Relaxed structures: Fm-3m Cu(100) on C2/c Y2GeO5(110)

12 cells of Cu(100) on 1 of Y2GeO5(110), with [02-1] along [1-10]; the film is strained by +2.5% and −4.7% in the plane and +1.6% along its normal. The learned potential PET-MAD placed the film on the substrate, for up to three pairs of terminations. DFT then relaxed up to 6 Å on each side of the interface, with the rest of the substrate held and the rest of the film rigid, and the same atoms of each slab alone.

The interface (84 Cu, 16 Ge, 80 O and 32 Y atoms), relaxed in r2SCAN+rVV10:
212
Lattice="8.1783 0 0 -3.1733 9.127 0 0 0 50.4" pbc="T T F"
O 3.405 1.536 7.392
O -2.158 6.288 7.835
O 0.484 0.132 7.877
O 0.919 3.34 7.893
Ge 2.55 2.789 8.159
O 1.384 6.9 8.165
Y -0.279 5.472 8.518
Y -0.588 1.823 8.573
O 3.452 4.185 8.684
Ge -2.466 7.754 8.693
Y 0.867 8.953 8.769
O 5.707 1.159 9.407
O 6.841 3.774 9.565
O -0.922 7.826 9.639
Y 2.712 6.117 9.726
O 4.359 7.623 9.829
O 2.853 1.833 9.967
Y 4.862 3.184 10.144
O 0.706 5.414 10.543
O 0.115 1.544 10.653
O 1.711 8.033 10.786
Ge 1.747 1.526 11.319
Y 3.49 9.112 11.335
O 3.9 4.859 11.354
Y -0.292 3.877 11.742
Y -0.12 7.272 11.67
O 5.938 2.556 11.994
O 2.012 0.081 12.223
O -1.658 5.664 12.179
O 1.588 2.807 12.493
Ge 4.822 5.769 12.513
O 4.235 7.401 12.656
O 6.316 0.421 13.563
Ge 5.552 1.997 13.61
O 0.65 4.979 13.583
O 0.384 7.772 13.863
O 3.856 2.049 13.963
O 4.411 5.228 14.169
Y 2.487 3.87 14.405
Y 2.316 0.45 14.462
O 6.467 2.985 14.725
Ge 0.415 6.265 14.75
Y 3.679 7.653 14.822
O -2.691 8.775 15.371
O 1.494 2.302 15.58
O 1.991 6.167 15.556
O -0.942 6.131 15.82
Y 5.56 4.607 16.03
Y -0.524 1.601 16.102
O 5.979 0.076 16.312
O 3.046 0.04 16.576
O 3.542 3.906 16.551
O 4.554 6.559 16.761
Y -1.816 7.681 17.31
O 6.747 3.223 17.407
Ge 1.448 9.07 17.382
Y 2.549 2.337 17.727
Y 2.72 5.758 17.671
O 0.626 0.98 17.963
O 1.18 4.159 18.17
O 1.479 7.563 18.269
O 4.386 1.228 18.549
Ge -0.516 4.211 18.522
O -1.28 5.787 18.569
Ge 0.204 0.445 19.6
O 3.48 3.427 19.573
O -2.205 7.996 19.552
O 3.214 6.22 19.853
O 6.686 0.497 19.952
O -0.938 3.676 20.158
Y 5.317 2.318 20.395
Y 1.973 8.025 20.451
O 1.119 1.433 20.715
Ge 3.245 4.713 20.739
Y -1.669 6.101 20.812
O 0.139 7.223 21.36
O 4.821 4.615 21.545
O 4.324 0.75 21.57
O 1.888 4.58 21.809
Y 0.212 3.055 22.02
Y 2.306 0.049 22.091
O -2.543 7.651 22.302
O 6.372 2.354 22.541
O 2.703 7.615 22.566
O -0.794 5.007 22.75
Y 1.014 6.129 23.299
O 1.399 1.671 23.396
Ge 4.278 7.518 23.372
Y 5.379 0.785 23.716
Y 5.55 4.206 23.66
O 0.283 8.555 23.953
O 4.011 2.607 24.159
O 4.309 6.011 24.258
Ge 2.314 2.659 24.511
O 4.043 8.804 24.538
O 1.55 4.235 24.558
O 0.603 6.429 25.522
O 6.319 1.886 25.584
Ge -0.135 8.01 25.589
O 6.149 4.685 25.81
O -1.834 8.052 25.934
O 1.863 2.123 26.131
Y -0.023 0.75 26.376
Y 4.836 6.423 26.441
Ge 6.08 3.193 26.727
O 0.782 8.984 26.695
Y 1.147 4.579 26.79
O 2.964 5.7 27.345
O -0.544 3.077 27.579
O 4.025 8.28 27.552
O 4.637 3.195 27.673
Y 3.094 1.553 27.943
Y 1.973 7.641 28.185
O 0.304 6.09 28.316
O 1.082 0.785 28.543
O 5.601 5.994 28.617
O 2.06 3.468 28.732
O 4.441 0.373 29.222
Y 3.75 4.724 29.3
Ge -0.997 5.919 29.453
Y 0.262 2.626 29.613
Y 5.015 8.251 29.581
O 3.135 6.949 29.983
O 6.957 1.046 30.116
O -0.762 4.464 30.415
O 4.737 2.971 30.459
O -1.227 7.308 30.507
Ge 5.205 1.209 30.569
Cu 2.464 7.419 31.845
Cu 6.151 3.778 32.117
Cu 3.656 2.849 32.226
Cu 0.488 4.573 32.203
Cu -0.18 6.997 32.236
Cu 7.102 1.43 32.339
Cu 1.979 0.043 32.408
Cu 1.269 2.287 32.441
Cu 2.951 5.153 32.367
Cu 5.339 6.07 32.383
Cu 4.462 0.42 32.534
Cu 4.645 8.319 32.571
Cu -1.133 5.3 34.013
Cu 1.306 6.071 33.99
Cu 5.406 2.203 34.058
Cu -0.409 3.04 34.068
Cu 2.108 3.766 34.123
Cu 4.611 4.444 34.056
Cu 3.725 6.724 34.133
Cu 0.429 0.749 34.213
Cu 2.926 1.477 34.175
Cu -1.929 7.548 34.179
Cu 0.446 8.249 34.244
Cu 2.952 8.993 34.177
Cu 4.539 0.7 35.943
Cu 6.973 1.465 35.937
Cu 1.266 2.256 35.95
Cu 3.762 2.994 35.926
Cu 6.207 3.751 35.927
Cu 0.476 4.521 35.898
Cu 2.926 5.249 35.931
Cu 5.381 5.997 35.927
Cu -0.354 6.747 35.973
Cu 2.12 7.505 35.962
Cu 4.587 8.284 35.959
Cu -1.129 9.077 35.981
Cu 0.427 0.695 37.764
Cu 2.889 1.455 37.764
Cu 5.35 2.216 37.764
Cu -0.366 2.977 37.764
Cu 2.095 3.737 37.764
Cu 4.557 4.498 37.764
Cu -1.16 5.258 37.764
Cu 1.302 6.019 37.764
Cu 3.764 6.779 37.764
Cu -1.953 7.54 37.764
Cu 0.509 8.301 37.764
Cu 2.97 9.061 37.764
Cu 4.516 0.694 39.547
Cu 6.978 1.455 39.547
Cu 1.261 2.216 39.547
Cu 3.723 2.976 39.547
Cu 6.184 3.737 39.547
Cu 0.468 4.497 39.547
Cu 2.93 5.258 39.547
Cu 5.391 6.019 39.547
Cu -0.325 6.779 39.547
Cu 2.136 7.54 39.547
Cu 4.598 8.3 39.547
Cu -1.119 9.061 39.547
Cu 0.427 0.694 41.348
Cu 2.888 1.455 41.348
Cu 5.35 2.215 41.348
Cu -0.367 2.976 41.348
Cu 2.095 3.736 41.348
Cu 4.556 4.497 41.348
Cu -1.16 5.258 41.348
Cu 1.301 6.018 41.348
Cu 3.763 6.779 41.348
Cu -1.954 7.539 41.348
Cu 0.508 8.3 41.348
Cu 2.97 9.061 41.348
Cu 4.515 0.694 43.096
Cu 6.977 1.455 43.096
Cu 1.26 2.216 43.096
Cu 3.722 2.976 43.096
Cu 6.184 3.737 43.096
Cu 0.467 4.497 43.096
Cu 2.929 5.258 43.096
Cu 5.39 6.019 43.096
Cu -0.326 6.779 43.096
Cu 2.135 7.54 43.096
Cu 4.597 8.3 43.096
Cu -1.12 9.061 43.096

The slab of C2/c Y2GeO5(110) alone (16 Ge, 80 O and 32 Y atoms), relaxed in r2SCAN+rVV10:
128
Lattice="8.1783 0 0 -3.1733 9.127 0 0 0 38.4" pbc="T T F"
O 3.405 1.536 7.532
O 0.484 0.132 8.017
O 0.919 3.34 8.033
O -2.158 6.288 7.975
Ge 2.55 2.789 8.298
O 1.384 6.9 8.305
Y -0.588 1.823 8.712
Y -0.279 5.472 8.657
O 3.452 4.185 8.824
Ge -2.466 7.754 8.832
Y 0.867 8.953 8.909
O 5.707 1.159 9.546
O 6.841 3.774 9.704
O -0.922 7.826 9.778
Y 2.712 6.117 9.866
O 4.359 7.623 9.969
O 2.853 1.833 10.106
Y 4.862 3.184 10.283
O 0.706 5.414 10.682
O 0.115 1.544 10.792
O 1.711 8.033 10.926
Ge 1.747 1.526 11.458
O 3.9 4.859 11.494
Y 3.49 9.112 11.474
Y -0.12 7.272 11.809
Y -0.292 3.877 11.882
O 5.938 2.556 12.134
O -1.658 5.664 12.318
O 2.012 0.081 12.362
O 1.588 2.807 12.633
Ge 4.822 5.769 12.653
O 4.235 7.401 12.795
O 6.316 0.421 13.702
Ge 5.552 1.997 13.75
O 0.65 4.979 13.723
O 0.384 7.772 14.003
O 3.856 2.049 14.102
O 4.411 5.228 14.308
Y 2.487 3.87 14.545
Y 2.316 0.45 14.601
O 6.467 2.985 14.865
Ge 0.415 6.265 14.889
Y 3.679 7.653 14.962
O -2.691 8.775 15.51
O 1.494 2.302 15.72
O 1.991 6.167 15.695
O -0.942 6.131 15.959
Y -0.524 1.601 16.241
Y 5.56 4.607 16.17
O 5.979 0.076 16.452
O 3.046 0.04 16.716
O 3.542 3.906 16.691
O 4.554 6.559 16.9
Y -1.816 7.681 17.449
O 6.747 3.223 17.546
Ge 1.448 9.07 17.522
Y 2.72 5.758 17.81
Y 2.549 2.337 17.866
O 0.626 0.98 18.103
O 1.18 4.159 18.309
O 1.479 7.563 18.408
O 4.386 1.228 18.688
Ge -0.516 4.211 18.661
O -1.28 5.787 18.708
Ge 0.204 0.445 19.739
O 3.48 3.427 19.712
O -2.205 7.996 19.692
O 3.214 6.22 19.992
O 6.686 0.497 20.091
O -0.938 3.676 20.297
Y 5.317 2.318 20.534
Y 1.973 8.025 20.59
O 1.119 1.433 20.854
Ge 3.245 4.713 20.878
Y -1.669 6.101 20.951
O 0.139 7.223 21.5
O 4.324 0.75 21.709
O 4.821 4.615 21.684
O 1.888 4.58 21.948
Y 2.306 0.049 22.23
Y 0.212 3.055 22.159
O -2.543 7.651 22.441
O 6.372 2.354 22.68
O 2.703 7.615 22.705
O -0.794 5.007 22.89
Y 1.014 6.129 23.438
O 1.399 1.671 23.535
Ge 4.278 7.518 23.511
Y 5.55 4.206 23.799
Y 5.379 0.785 23.855
O 0.283 8.555 24.092
O 4.011 2.607 24.298
O 4.309 6.011 24.398
Ge 2.314 2.659 24.651
O 1.55 4.235 24.698
O 4.043 8.804 24.677
O 0.477 6.386 25.613
Ge -0.126 8.016 25.747
O 6.29 1.848 25.763
O 5.843 4.575 26.044
O -1.826 8.113 26.087
O 1.934 2.105 26.273
Y -0.011 0.776 26.507
Y 4.801 6.514 26.582
Ge 6.131 3.129 26.937
Y 1.205 4.669 26.924
O 0.787 8.931 26.912
O 2.982 5.747 27.486
O -0.417 3.11 27.61
O 3.982 8.375 27.712
Y 3.001 1.474 28.121
O 5.029 2.812 28.287
O 0.337 6.159 28.434
Y 1.983 7.672 28.527
O 5.607 5.972 28.613
O 1.025 0.88 28.693
O 2.165 3.501 28.854
Y 3.829 4.848 29.495
O 4.42 0.472 29.569
Ge -1.026 6.028 29.554
Y 0.287 2.834 29.698
Y 4.971 8.313 29.741
Ge 5.317 1.879 30.072
O 3.304 6.893 30.091
O 6.946 1.319 30.331
O -0.839 4.506 30.352
O -1.337 7.485 30.428
O 4.469 3.129 30.849

The strained slab of Fm-3m Cu(100) alone (84 Cu atoms), relaxed in r2SCAN+rVV10:
84
Lattice="8.1783 0 0 -3.1733 9.127 0 0 0 24" pbc="T T F"
Cu 4.523 0.677 6.611
Cu 6.986 1.438 6.611
Cu 1.269 2.199 6.611
Cu 3.729 2.959 6.611
Cu 6.189 3.719 6.611
Cu 0.472 4.479 6.611
Cu 2.934 5.24 6.611
Cu 5.396 6 6.611
Cu -0.322 6.761 6.611
Cu 2.138 7.521 6.611
Cu 4.601 8.281 6.611
Cu -1.114 9.043 6.611
Cu 0.433 0.676 8.368
Cu 2.895 1.437 8.368
Cu 5.356 2.198 8.369
Cu -0.36 2.958 8.369
Cu 2.101 3.719 8.369
Cu 4.562 4.479 8.369
Cu -1.155 5.24 8.369
Cu 1.306 6 8.369
Cu 3.767 6.761 8.369
Cu -1.949 7.521 8.368
Cu 0.513 8.282 8.368
Cu 2.975 9.043 8.368
Cu 4.521 0.676 10.184
Cu 6.983 1.437 10.184
Cu 1.266 2.197 10.184
Cu 3.728 2.958 10.184
Cu 6.19 3.719 10.184
Cu 0.473 4.479 10.184
Cu 2.934 5.24 10.184
Cu 5.396 6 10.184
Cu -0.321 6.761 10.184
Cu 2.141 7.521 10.184
Cu 4.603 8.282 10.184
Cu -1.114 9.043 10.184
Cu 0.432 0.676 12.002
Cu 2.894 1.437 12.002
Cu 5.355 2.197 12.002
Cu -0.361 2.958 12.002
Cu 2.1 3.718 12.002
Cu 4.562 4.479 12.002
Cu -1.155 5.24 12.002
Cu 1.307 6 12.002
Cu 3.769 6.761 12.002
Cu -1.948 7.521 12.002
Cu 0.514 8.282 12.002
Cu 2.976 9.043 12.002
Cu 4.521 0.676 13.784
Cu 6.983 1.436 13.784
Cu 1.266 2.197 13.784
Cu 3.728 2.958 13.784
Cu 6.19 3.718 13.784
Cu 0.473 4.479 13.784
Cu 2.935 5.239 13.784
Cu 5.396 6 13.784
Cu -0.32 6.761 13.784
Cu 2.141 7.521 13.784
Cu 4.603 8.282 13.784
Cu -1.114 9.042 13.784
Cu 0.432 0.675 15.586
Cu 2.893 1.436 15.586
Cu 5.355 2.197 15.586
Cu -0.362 2.957 15.586
Cu 2.1 3.718 15.586
Cu 4.562 4.478 15.586
Cu -1.155 5.239 15.586
Cu 1.306 6 15.586
Cu 3.768 6.76 15.586
Cu -1.948 7.521 15.586
Cu 0.513 8.281 15.586
Cu 2.975 9.042 15.586
Cu 4.52 0.676 17.333
Cu 6.982 1.436 17.333
Cu 1.265 2.197 17.333
Cu 3.727 2.958 17.333
Cu 6.189 3.718 17.333
Cu 0.472 4.479 17.333
Cu 2.934 5.239 17.333
Cu 5.395 6 17.333
Cu -0.321 6.761 17.333
Cu 2.14 7.521 17.333
Cu 4.602 8.282 17.333
Cu -1.115 9.042 17.333
